Relaxed structures from a DFT study of Ta substituting for Ru at the Σ5 (310)[001] symmetric tilt grain boundary in CsCl-type RuAl

They can include metastable forms and reference structures, such as a clean host or a free molecule. Learned potentials proposed many of the starting structures, and made any amorphous part.

A periodic cell (Al78Ru77Ta), relaxed in r2SCAN with the first 24 atoms held:
156
Lattice="8.9491 0 0 0 9.4332 0 0 0 25.0331" pbc="T T T"
Ru 1.492 8.683 0.612
Ru 4.475 8.683 0.612
Ru 7.458 8.683 0.612
Al 0 4.099 0.861
Al 2.983 4.099 0.861
Al 5.966 4.099 0.861
Ru 1.492 5.923 1.692
Ru 4.475 5.923 1.692
Ru 7.458 5.923 1.692
Al 0 0.98 1.961
Al 2.983 0.98 1.961
Al 5.966 0.98 1.961
Al 0 8.631 23.527
Al 2.983 8.631 23.527
Al 5.966 8.631 23.527
Ru 1.492 3.82 23.87
Ru 4.475 3.82 23.87
Ru 7.458 3.82 23.87
Al 0 1.786 24.472
Al 2.983 1.786 24.472
Al 5.966 1.786 24.472
Ru 0 6.539 24.729
Ru 2.983 6.539 24.729
Ru 5.966 6.539 24.729
Ru 1.492 2.955 2.538
Ru 4.475 2.955 2.536
Ru 7.458 2.955 2.537
Al 0 7.751 2.625
Al 2.982 7.752 2.624
Al 5.967 7.751 2.624
Al 0 4.802 3.616
Al 2.983 4.802 3.614
Al 5.967 4.802 3.615
Ru 1.491 0.098 3.682
Ru 4.475 0.098 3.681
Ru 7.458 0.098 3.683
Al 0.001 2.022 4.534
Al 2.985 2.021 4.533
Al 5.965 2.022 4.533
Ru 1.491 6.712 4.473
Ru 4.474 6.713 4.47
Ru 7.458 6.712 4.473
Ru 1.493 3.86 5.477
Ru 4.475 3.861 5.473
Ru 7.458 3.86 5.477
Al 0 8.541 5.542
Al 2.983 8.542 5.54
Al 5.966 8.541 5.54
Al 0.001 5.787 6.347
Al 2.989 5.79 6.34
Al 5.963 5.79 6.34
Ru 1.494 1.025 6.425
Ru 4.476 1.025 6.426
Ru 7.457 1.025 6.425
Al 0.002 2.865 7.37
Al 2.988 2.866 7.374
Al 5.964 2.866 7.374
Ru 1.495 7.605 7.4
Ru 4.475 7.607 7.396
Ru 7.456 7.605 7.399
Ru 1.506 4.814 8.201
Ru 4.476 4.804 8.205
Ru 7.447 4.814 8.201
Al 0.001 0.087 8.283
Al 2.992 0.092 8.295
Al 5.961 0.092 8.295
Al 0.002 6.582 9.279
Al 2.999 6.581 9.28
Al 5.953 6.58 9.279
Ru 1.495 1.961 9.356
Ru 4.477 1.968 9.364
Ru 7.459 1.962 9.356
Al 0.003 3.941 9.9
Al 2.99 3.923 9.97
Al 5.962 3.923 9.969
Ru 1.51 8.433 10.17
Ru 7.443 8.432 10.17
Ru 4.477 8.458 10.182
Al 0.002 0.701 10.957
Al 2.991 0.793 11.029
Al 5.963 0.793 11.03
Ru 4.476 5.559 11.327
Ru 1.494 5.503 11.354
Ru 7.459 5.5 11.355
Al 0.001 7.602 11.92
Al 2.989 7.615 11.946
Al 5.964 7.614 11.946
Ru 3.086 2.937 12.18
Ru 5.864 2.938 12.179
Ta 0.002 2.894 12.384
Ru 1.487 0.718 13.094
Ru 7.467 0.718 13.095
Ru 4.477 0.758 13.156
Al 3.023 5.386 13.406
Al 5.929 5.386 13.407
Al 0.003 5.476 13.457
Ru 4.476 3.526 14.24
Ru 1.514 3.599 14.23
Ru 7.438 3.6 14.23
Al 0.002 8.45 14.458
Al 2.998 8.456 14.478
Al 5.956 8.456 14.478
Al 0.002 1.707 15.141
Al 2.977 1.688 15.134
Al 5.976 1.688 15.134
Ru 1.513 6.504 15.125
Ru 4.477 6.493 15.138
Ru 7.441 6.505 15.124
Al 0.002 4.647 16.165
Al 2.997 4.642 16.181
Al 5.956 4.642 16.18
Ru 1.489 9.348 16.196
Ru 4.477 9.347 16.214
Ru 7.465 9.348 16.197
Ru 1.491 2.725 17.004
Ru 4.477 2.721 17.007
Ru 7.462 2.725 17.004
Al 0.002 7.423 17.075
Al 2.982 7.431 17.091
Al 5.971 7.431 17.091
Ru 1.493 5.569 18.033
Ru 4.476 5.574 18.043
Ru 7.459 5.569 18.032
Al 0.002 0.888 18.065
Al 2.98 0.887 18.068
Al 5.972 0.887 18.068
Al 0.001 3.643 18.892
Al 2.983 3.639 18.895
Al 5.968 3.639 18.895
Ru 1.489 8.404 18.962
Ru 4.475 8.404 18.964
Ru 7.462 8.404 18.962
Ru 1.489 1.814 19.932
Ru 4.475 1.814 19.931
Ru 7.461 1.814 19.932
Al 0.001 6.55 19.921
Al 2.981 6.554 19.925
Al 5.97 6.554 19.925
Ru 1.492 4.611 20.767
Ru 4.475 4.611 20.765
Ru 7.457 4.612 20.767
Al 0 9.325 20.828
Al 2.982 9.326 20.826
Al 5.968 9.326 20.826
Al 0 2.829 21.822
Al 2.983 2.828 21.82
Al 5.967 2.828 21.82
Ru 1.492 7.451 21.875
Ru 4.475 7.451 21.876
Ru 7.458 7.45 21.876
Al 0 5.488 22.536
Al 2.984 5.488 22.536
Al 5.966 5.488 22.536
Ru 1.492 0.955 22.702
Ru 4.475 0.955 22.702
Ru 7.457 0.955 22.702

A periodic cell (Al78Ru77Ta), relaxed in r2SCAN with the first 24 atoms held:
156
Lattice="8.9491 0 0 0 9.4332 0 0 0 25.0331" pbc="T T T"
Ru 1.492 8.683 0.612
Ru 4.475 8.683 0.612
Ru 7.458 8.683 0.612
Al 0 4.099 0.861
Al 2.983 4.099 0.861
Al 5.966 4.099 0.861
Ru 1.492 5.923 1.692
Ru 4.475 5.923 1.692
Ru 7.458 5.923 1.692
Al 0 0.98 1.961
Al 2.983 0.98 1.961
Al 5.966 0.98 1.961
Al 0 8.631 23.527
Al 2.983 8.631 23.527
Al 5.966 8.631 23.527
Ru 1.492 3.82 23.87
Ru 4.475 3.82 23.87
Ru 7.458 3.82 23.87
Al 0 1.786 24.472
Al 2.983 1.786 24.472
Al 5.966 1.786 24.472
Ru 0 6.539 24.729
Ru 2.983 6.539 24.729
Ru 5.966 6.539 24.729
Ru 1.492 2.959 2.534
Ru 4.475 2.96 2.535
Ru 7.458 2.96 2.536
Al 0 7.752 2.627
Al 2.983 7.752 2.627
Al 5.966 7.752 2.628
Al 0.003 4.814 3.611
Al 2.981 4.814 3.611
Al 5.966 4.814 3.614
Ru 1.491 0.104 3.679
Ru 4.475 0.104 3.68
Ru 7.457 0.104 3.68
Al 0.002 2.038 4.525
Al 2.982 2.038 4.525
Al 5.967 2.04 4.525
Ru 1.491 6.721 4.48
Ru 4.473 6.721 4.48
Ru 7.458 6.721 4.48
Ru 1.492 3.882 5.474
Ru 4.471 3.884 5.47
Ru 7.463 3.884 5.47
Al 0.002 8.558 5.537
Al 2.982 8.558 5.537
Al 5.966 8.557 5.538
Ru 1.493 1.054 6.415
Ru 4.473 1.052 6.408
Ru 7.461 1.053 6.408
Al 0.005 5.799 6.364
Al 2.98 5.798 6.364
Al 5.967 5.799 6.363
Al 5.968 2.925 7.339
Al 0.011 2.908 7.371
Al 2.974 2.908 7.371
Ru 1.492 7.635 7.405
Ru 4.47 7.631 7.393
Ru 7.463 7.631 7.393
Ru 1.493 4.837 8.241
Ru 4.469 4.839 8.233
Ru 7.466 4.839 8.233
Al 0.011 0.12 8.269
Al 2.975 0.12 8.27
Al 5.968 0.117 8.263
Ru 4.505 2.017 9.278
Ru 7.432 2.017 9.278
Al 0.018 6.628 9.297
Al 2.968 6.628 9.297
Al 5.967 6.608 9.273
Ru 1.494 2.009 9.351
Al 2.988 3.963 10.023
Al 5.968 3.973 10.014
Al 8.948 3.964 10.023
Ru 4.493 8.479 10.147
Ru 7.443 8.478 10.147
Ru 1.493 8.535 10.226
Al 3.104 0.845 10.868
Al 8.833 0.844 10.868
Al 5.969 0.827 10.979
Ru 1.494 5.623 11.347
Ru 4.479 5.664 11.327
Ru 7.456 5.664 11.328
Al 3.009 7.684 11.968
Al 5.968 7.677 11.955
Al 8.927 7.684 11.969
Ru 0.055 2.839 12.212
Ru 2.928 2.839 12.212
Ru 5.962 2.889 12.198
Ta 1.493 0.776 13.038
Ru 4.427 0.656 13.12
Ru 7.51 0.657 13.119
Al 3 5.321 13.369
Al 5.966 5.324 13.362
Al 8.935 5.32 13.369
Ru 1.492 3.492 14.246
Ru 4.476 3.479 14.206
Ru 7.456 3.479 14.204
Al 3.047 8.384 14.519
Al 5.968 8.402 14.499
Al 8.888 8.384 14.519
Ru 4.488 6.417 15.102
Ru 7.447 6.416 15.1
Ru 1.493 6.461 15.051
Al 3.023 1.698 15.246
Al 5.967 1.659 15.162
Al 8.911 1.699 15.246
Al 0.001 4.596 16.155
Al 2.984 4.596 16.155
Al 5.967 4.579 16.151
Ru 1.493 9.338 16.164
Ru 4.488 9.303 16.23
Ru 7.447 9.303 16.23
Ru 1.493 2.706 17.047
Ru 4.487 2.7 17.043
Ru 7.448 2.7 17.043
Al 0.011 7.388 17.073
Al 2.974 7.388 17.073
Al 5.967 7.373 17.084
Ru 1.493 5.545 18.015
Ru 4.473 5.54 18.021
Ru 7.461 5.54 18.02
Al 0.006 0.857 18.076
Al 2.979 0.857 18.076
Al 5.967 0.86 18.091
Al 0.001 3.629 18.911
Al 2.983 3.628 18.911
Al 5.967 3.632 18.92
Ru 1.492 8.376 18.96
Ru 4.472 8.374 18.965
Ru 7.461 8.374 18.964
Ru 1.491 1.794 19.939
Ru 4.471 1.795 19.939
Ru 7.461 1.795 19.939
Al 0.001 6.527 19.917
Al 2.983 6.527 19.917
Al 5.967 6.528 19.918
Ru 1.491 4.601 20.773
Ru 4.474 4.601 20.775
Ru 7.459 4.601 20.775
Al 0.001 9.309 20.827
Al 2.982 9.309 20.827
Al 5.966 9.309 20.826
Al 0.002 2.82 21.823
Al 2.982 2.82 21.822
Al 5.966 2.82 21.821
Ru 1.492 7.441 21.878
Ru 4.475 7.442 21.877
Ru 7.457 7.442 21.877
Al 0.001 5.484 22.538
Al 2.983 5.484 22.538
Al 5.966 5.483 22.538
Ru 1.492 0.949 22.707
Ru 4.475 0.95 22.705
Ru 7.457 0.95 22.705

A periodic cell (Al78Ru77Ta), relaxed in r2SCAN with the first 24 atoms held:
156
Lattice="8.9491 0 0 0 9.4332 0 0 0 25.0331" pbc="T T T"
Ru 1.492 8.683 0.612
Ru 4.475 8.683 0.612
Ru 7.458 8.683 0.612
Al 0 4.099 0.861
Al 2.983 4.099 0.861
Al 5.966 4.099 0.861
Ru 1.492 5.923 1.692
Ru 4.475 5.923 1.692
Ru 7.458 5.923 1.692
Al 0 0.98 1.961
Al 2.983 0.98 1.961
Al 5.966 0.98 1.961
Al 0 8.631 23.527
Al 2.983 8.631 23.527
Al 5.966 8.631 23.527
Ru 1.492 3.82 23.87
Ru 4.475 3.82 23.87
Ru 7.458 3.82 23.87
Al 0 1.786 24.472
Al 2.983 1.786 24.472
Al 5.966 1.786 24.472
Ru 0 6.539 24.729
Ru 2.983 6.539 24.729
Ru 5.966 6.539 24.729
Ru 1.492 2.962 2.536
Ru 4.475 2.962 2.535
Ru 7.458 2.962 2.535
Al 0.001 7.758 2.622
Al 2.982 7.758 2.622
Al 5.966 7.758 2.622
Al 0.001 4.819 3.612
Al 2.983 4.819 3.612
Al 5.967 4.82 3.611
Ru 1.492 0.113 3.682
Ru 4.474 0.112 3.682
Ru 7.458 0.112 3.682
Al 0.002 2.046 4.529
Al 2.983 2.046 4.529
Al 5.966 2.045 4.528
Ru 1.492 6.734 4.472
Ru 4.474 6.735 4.471
Ru 7.458 6.735 4.471
Ru 1.492 3.894 5.475
Ru 4.477 3.891 5.472
Ru 7.457 3.891 5.472
Al 0.004 8.574 5.537
Al 2.98 8.574 5.537
Al 5.966 8.574 5.537
Al 2.987 5.824 6.344
Al 5.967 5.827 6.342
Al 8.948 5.825 6.344
Ru 1.493 1.067 6.421
Ru 4.476 1.065 6.419
Ru 7.459 1.065 6.419
Al 0.001 2.92 7.367
Al 2.986 2.919 7.367
Al 5.968 2.911 7.375
Ru 1.493 7.653 7.397
Ru 4.473 7.659 7.391
Ru 7.461 7.66 7.391
Ru 1.494 4.875 8.207
Ru 4.482 4.859 8.197
Ru 7.455 4.859 8.197
Al 0.005 0.145 8.295
Al 2.982 0.145 8.295
Al 5.968 0.148 8.295
Ru 1.494 2.022 9.331
Ru 4.463 2.019 9.338
Ru 7.474 2.019 9.337
Al 2.991 6.653 9.276
Al 5.968 6.664 9.254
Al 8.944 6.654 9.276
Al 0.013 4.008 9.942
Al 2.975 4.008 9.943
Al 5.969 3.956 9.975
Ru 1.494 8.513 10.179
Ru 4.473 8.539 10.169
Ru 7.464 8.54 10.169
Al 0.034 0.855 11.043
Al 2.955 0.855 11.043
Al 5.969 0.867 11.015
Ru 4.511 5.652 11.254
Ru 7.426 5.651 11.254
Ru 1.493 5.605 11.411
Al 3.006 7.668 11.919
Al 5.969 7.709 11.936
Al 8.93 7.669 11.919
Ru 3.179 3.029 12.127
Ru 8.753 3.029 12.127
Ru 5.967 2.964 12.233
Ru 4.474 0.714 13.141
Ru 7.463 0.71 13.141
Ru 1.494 0.859 13.243
Al 3.175 5.409 13.335
Al 8.76 5.409 13.335
Al 5.968 5.359 13.384
Ta 1.492 3.365 13.972
Ru 4.502 3.483 14.298
Ru 7.434 3.483 14.298
Al 2.992 8.406 14.477
Al 5.968 8.408 14.49
Al 8.944 8.405 14.478
Ru 1.494 6.385 14.949
Ru 4.494 6.449 15.148
Ru 7.442 6.448 15.149
Al 3.094 1.583 15.239
Al 5.968 1.621 15.202
Al 8.841 1.582 15.238
Al 3.011 4.604 16.154
Al 5.967 4.591 16.188
Al 8.925 4.603 16.154
Ru 1.493 9.284 16.204
Ru 4.489 9.257 16.246
Ru 7.447 9.256 16.246
Ru 1.493 2.7 16.918
Ru 4.482 2.685 17.061
Ru 7.453 2.685 17.061
Al 0.027 7.359 17.072
Al 2.959 7.359 17.071
Al 5.967 7.353 17.118
Ru 1.493 5.514 17.994
Ru 4.469 5.526 18.049
Ru 7.466 5.526 18.049
Al 5.967 0.85 18.097
Al 0.011 0.852 18.071
Al 2.974 0.853 18.071
Al 0.016 3.607 18.899
Al 2.968 3.606 18.899
Al 5.967 3.61 18.926
Ru 1.492 8.366 18.963
Ru 4.466 8.365 18.97
Ru 7.467 8.365 18.97
Ru 1.492 1.781 19.938
Ru 4.465 1.782 19.947
Ru 7.468 1.783 19.947
Al 0.013 6.52 19.92
Al 2.971 6.52 19.92
Al 5.967 6.528 19.931
Ru 1.492 4.592 20.772
Ru 4.471 4.591 20.773
Ru 7.461 4.591 20.773
Al 0.004 9.295 20.831
Al 2.979 9.295 20.831
Al 5.966 9.299 20.828
Al 0.003 2.817 21.824
Al 2.981 2.817 21.824
Al 5.966 2.815 21.822
Ru 1.492 7.433 21.886
Ru 4.475 7.434 21.882
Ru 7.458 7.434 21.883
Al 0.001 5.476 22.539
Al 2.982 5.477 22.539
Al 5.966 5.476 22.538
Ru 1.492 0.948 22.704
Ru 4.475 0.947 22.706
Ru 7.457 0.947 22.706

A periodic cell (Al78Ru77Ta), relaxed in r2SCAN with the first 24 atoms held:
156
Lattice="8.9491 0 0 0 9.4332 0 0 0 25.0331" pbc="T T T"
Ru 1.492 8.683 0.612
Ru 4.475 8.683 0.612
Ru 7.458 8.683 0.612
Al 0 4.099 0.861
Al 2.983 4.099 0.861
Al 5.966 4.099 0.861
Ru 1.492 5.923 1.692
Ru 4.475 5.923 1.692
Ru 7.458 5.923 1.692
Al 0 0.98 1.961
Al 2.983 0.98 1.961
Al 5.966 0.98 1.961
Al 0 8.631 23.527
Al 2.983 8.631 23.527
Al 5.966 8.631 23.527
Ru 1.492 3.82 23.87
Ru 4.475 3.82 23.87
Ru 7.458 3.82 23.87
Al 0 1.786 24.472
Al 2.983 1.786 24.472
Al 5.966 1.786 24.472
Ru 0 6.539 24.729
Ru 2.983 6.539 24.729
Ru 5.966 6.539 24.729
Ru 1.492 2.955 2.53
Ru 4.473 2.956 2.527
Ru 7.459 2.956 2.526
Al 0.001 7.749 2.628
Al 2.983 7.749 2.627
Al 5.966 7.747 2.632
Al 0.001 4.799 3.618
Al 2.982 4.799 3.618
Al 5.967 4.807 3.617
Ru 1.492 0.089 3.677
Ru 4.473 0.098 3.677
Ru 7.459 0.098 3.677
Al 0.013 2.028 4.527
Al 2.972 2.028 4.527
Al 5.967 2.044 4.5
Ru 1.492 6.711 4.501
Ru 4.463 6.708 4.476
Ru 7.47 6.707 4.477
Ru 1.492 3.867 5.48
Ru 4.474 3.862 5.474
Ru 7.459 3.862 5.475
Al 0.004 8.543 5.545
Al 2.979 8.544 5.545
Al 5.966 8.529 5.526
Al 5.966 5.792 6.35
Ru 1.493 1.015 6.429
Ru 4.491 1.038 6.38
Ru 7.443 1.037 6.38
Al 2.987 5.776 6.376
Al 8.948 5.776 6.376
Al 5.967 2.823 7.364
Al 0.018 2.867 7.376
Al 2.967 2.867 7.376
Ru 4.475 7.614 7.384
Ru 7.459 7.613 7.384
Ru 1.492 7.669 7.63
Al 3.086 0.188 8.222
Al 8.848 0.187 8.221
Ru 4.512 4.725 8.203
Ru 7.423 4.725 8.203
Al 5.967 0.094 8.285
Ru 1.493 4.813 8.251
Al 3.198 6.442 9.209
Al 8.737 6.442 9.209
Al 5.967 6.585 9.255
Ru 1.493 1.91 9.373
Ru 4.485 1.961 9.359
Ru 7.45 1.961 9.359
Al 0.02 3.902 10.016
Al 2.966 3.902 10.016
Al 5.968 3.913 10.027
Ta 1.493 8.256 10.055
Ru 4.42 8.467 10.186
Ru 7.514 8.466 10.186
Al 2.997 0.827 11.049
Al 5.968 0.778 11.024
Al 8.939 0.827 11.049
Ru 1.493 5.91 11.198
Ru 4.461 5.585 11.34
Ru 7.474 5.586 11.34
Al 5.967 7.612 11.928
Al 3.169 7.69 12.15
Al 8.765 7.69 12.15
Ru 2.989 2.905 12.243
Ru 5.965 2.886 12.23
Ru 8.945 2.904 12.243
Ru 1.494 0.777 13.171
Ru 4.472 0.763 13.159
Ru 7.465 0.761 13.159
Al 0.064 5.33 13.356
Al 2.923 5.33 13.357
Al 5.968 5.337 13.377
Ru 4.472 3.529 14.231
Ru 7.463 3.529 14.229
Ru 1.493 3.509 14.252
Al 5.968 8.461 14.476
Al 0.027 8.493 14.554
Al 2.96 8.493 14.554
Ru 4.459 6.499 15.03
Ru 7.477 6.499 15.03
Ru 1.494 6.49 15.104
Al 2.995 1.7 15.191
Al 5.968 1.702 15.167
Al 8.941 1.7 15.19
Al 5.968 4.655 16.14
Al 2.988 4.641 16.151
Al 8.948 4.642 16.151
Ru 4.489 9.344 16.227
Ru 7.448 9.344 16.227
Ru 1.494 9.358 16.264
Ru 1.493 2.733 17.034
Ru 4.481 2.737 17.02
Ru 7.455 2.737 17.02
Al 2.993 7.408 17.077
Al 5.968 7.402 17.05
Al 8.942 7.408 17.077
Ru 1.493 5.569 18.024
Ru 4.479 5.571 18.014
Ru 7.457 5.571 18.014
Al 2.997 0.901 18.093
Al 5.968 0.9 18.086
Al 8.938 0.901 18.093
Al 2.987 3.651 18.903
Al 5.967 3.652 18.901
Al 8.947 3.651 18.903
Ru 1.492 8.402 18.962
Ru 4.48 8.399 18.956
Ru 7.454 8.399 18.957
Ru 1.492 1.818 19.944
Ru 4.478 1.82 19.944
Ru 7.456 1.82 19.944
Al 5.967 6.549 19.917
Al -0.001 6.551 19.917
Al 2.985 6.551 19.917
Ru 1.492 4.615 20.768
Ru 4.475 4.616 20.768
Ru 7.458 4.616 20.768
Al 2.986 9.323 20.825
Al 5.966 9.323 20.826
Al 8.947 9.323 20.825
Al 0 2.833 21.827
Al 2.983 2.833 21.827
Al 5.967 2.834 21.828
Ru 1.492 7.452 21.874
Ru 4.475 7.452 21.874
Ru 7.458 7.452 21.874
Al 0 5.491 22.536
Al 2.983 5.491 22.536
Al 5.966 5.491 22.536
Ru 1.492 0.954 22.704
Ru 4.475 0.955 22.704
Ru 7.458 0.955 22.704

A slab (Al78Ru77Ta, net moment 3.8 μB), relaxed in r2SCAN with the first 24 atoms held:
156
Lattice="8.9491 0 0 0 9.4332 0 0 0 37.64" pbc="T T F"
Al 0.002 8.624 17.707
Al 2.985 8.624 17.707
Al 5.968 8.624 17.707
Ru 1.493 3.805 18.046
Ru 4.476 3.805 18.046
Ru 7.459 3.805 18.046
Al 0.002 1.776 18.647
Al 2.985 1.776 18.647
Al 5.968 1.776 18.647
Ru 0.002 6.536 18.913
Ru 2.985 6.536 18.913
Ru 5.968 6.536 18.913
Ru 1.493 8.679 19.827
Ru 4.476 8.679 19.827
Ru 7.459 8.679 19.827
Al 0.002 4.094 20.071
Al 2.985 4.094 20.071
Al 5.968 4.094 20.071
Ru 1.493 5.921 20.908
Ru 4.476 5.921 20.908
Ru 7.459 5.921 20.908
Al 0.002 0.979 21.171
Al 2.985 0.979 21.171
Al 5.968 0.979 21.171
Ta 0 2.555 6.542
Ru 3.106 2.736 6.469
Ru 5.852 2.736 6.469
Ru 1.54 0.896 7.46
Ru 4.479 0.92 7.49
Ru 7.419 0.894 7.463
Al 3.005 5.403 7.595
Al 5.948 5.402 7.595
Al 0.003 5.464 7.638
Ru 1.485 3.596 8.338
Ru 7.471 3.596 8.339
Ru 4.477 3.561 8.413
Al 0.004 8.4 8.429
Al 3.02 8.383 8.453
Al 5.934 8.383 8.453
Ru 1.507 6.496 9.246
Ru 7.448 6.497 9.245
Ru 4.478 6.466 9.264
Al 0.003 1.716 9.403
Al 2.977 1.716 9.429
Al 5.977 1.716 9.43
Al 0.003 4.635 10.32
Al 2.975 4.63 10.338
Al 5.978 4.63 10.338
Ru 1.49 9.289 10.315
Ru 4.478 9.288 10.332
Ru 7.465 9.288 10.315
Ru 1.487 2.725 11.211
Ru 4.476 2.728 11.221
Ru 7.467 2.725 11.21
Al 0.002 7.406 11.213
Al 2.982 7.41 11.227
Al 5.972 7.41 11.227
Al 0.002 0.844 12.197
Al 2.98 0.844 12.2
Al 5.974 0.845 12.2
Ru 1.491 5.554 12.195
Ru 4.476 5.555 12.2
Ru 7.463 5.554 12.195
Al 0.002 3.639 13.092
Al 2.982 3.638 13.094
Al 5.971 3.638 13.093
Ru 1.49 8.379 13.122
Ru 4.476 8.381 13.123
Ru 7.463 8.379 13.122
Ru 1.492 1.787 14.087
Ru 4.476 1.786 14.086
Ru 7.46 1.787 14.087
Al 0.002 6.531 14.091
Al 2.984 6.532 14.091
Al 5.969 6.532 14.09
Ru 1.493 4.601 14.954
Ru 4.476 4.6 14.953
Ru 7.459 4.601 14.954
Al 0.002 9.309 14.996
Al 2.983 9.309 14.994
Al 5.969 9.309 14.994
Al 0.002 2.809 15.985
Al 2.985 2.809 15.985
Al 5.968 2.809 15.985
Ru 1.493 7.44 16.046
Ru 4.476 7.44 16.047
Ru 7.459 7.44 16.046
Al 0.001 5.48 16.72
Al 2.985 5.48 16.72
Al 5.967 5.479 16.72
Ru 1.494 0.942 16.873
Ru 4.476 0.942 16.873
Ru 7.459 0.942 16.873
Ru 1.493 2.96 21.758
Ru 4.476 2.959 21.757
Ru 7.46 2.96 21.758
Al 0.001 7.744 21.859
Al 2.985 7.744 21.859
Al 5.967 7.744 21.859
Al 0.002 4.818 22.831
Al 2.985 4.818 22.831
Al 5.968 4.818 22.831
Ru 1.493 0.104 22.896
Ru 4.476 0.104 22.896
Ru 7.459 0.104 22.896
Ru 1.493 6.716 23.721
Ru 4.476 6.716 23.721
Ru 7.459 6.716 23.721
Al 0.002 2.025 23.753
Al 2.985 2.025 23.753
Al 5.968 2.025 23.753
Ru 1.494 3.871 24.693
Ru 4.477 3.871 24.693
Ru 7.46 3.871 24.693
Al 0.002 8.561 24.753
Al 2.985 8.561 24.753
Al 5.968 8.561 24.753
Al 0.003 5.782 25.607
Al 2.986 5.782 25.607
Al 5.969 5.782 25.607
Ru 1.494 1.042 25.653
Ru 4.477 1.042 25.653
Ru 7.46 1.042 25.653
Al 0.003 2.914 26.589
Al 2.986 2.914 26.589
Al 5.969 2.914 26.589
Ru 1.494 7.639 26.611
Ru 4.477 7.639 26.611
Ru 7.46 7.639 26.612
Al 0.004 0.091 27.541
Al 2.987 0.091 27.541
Al 5.97 0.091 27.541
Ru 1.495 4.809 27.464
Ru 4.478 4.809 27.464
Ru 7.461 4.809 27.464
Ru 1.496 2.013 28.548
Ru 4.479 2.013 28.548
Ru 7.462 2.013 28.548
Al 0.003 6.653 28.464
Al 2.986 6.653 28.464
Al 5.969 6.653 28.464
Al 0.003 3.894 29.334
Al 2.986 3.894 29.334
Al 5.969 3.894 29.334
Ru 1.495 8.554 29.495
Ru 4.478 8.554 29.495
Ru 7.461 8.554 29.495
Al 0.003 0.944 30.169
Al 2.986 0.944 30.169
Al 5.969 0.944 30.169
Ru 1.495 5.667 30.341
Ru 4.479 5.667 30.341
Ru 7.462 5.667 30.341
Al 0.003 7.44 31.14
Al 2.986 7.44 31.14
Al 5.969 7.441 31.14
